Relaxed crystal structures

YbSnO3 (R-3), relaxed in r2SCAN:
{"group": "R-3", "cell": {"a": 5.588, "c": 15.171}, "sites": [["Yb", "6c", 0, 0, 0.1362], ["Sn", "6c", 0, 0, 0.3489], ["O", "18f", 0.0289, 0.7208, 0.2563]]}

LuRhO3 (R-3), no spin, relaxed in r2SCAN:
{"group": "R-3", "cell": {"a": 5.445, "c": 14.085}, "sites": [["Lu", "6c", 0, 0, 0.1372], ["Rh", "6c", 0, 0, 0.3419], ["O", "18f", 0.0139, 0.7076, 0.2549]]}

ScRhO3 (R-3), no spin, relaxed in r2SCAN:
{"group": "R-3", "cell": {"a": 5.297, "c": 13.756}, "sites": [["Sc", "6c", 0, 0, 0.1408], ["Rh", "6c", 0, 0, 0.3425], ["O", "18f", 0.0055, 0.6997, 0.252]]}

LuVO3 (R-3), relaxed in r2SCAN:
{"group": "R-3", "cell": {"a": 5.326, "c": 14.383}, "sites": [["Lu", "6c", 0, 0, 0.1367], ["V", "6c", 0, 0, 0.3476], ["O", "18f", 0.0219, 0.7144, 0.2545]]}
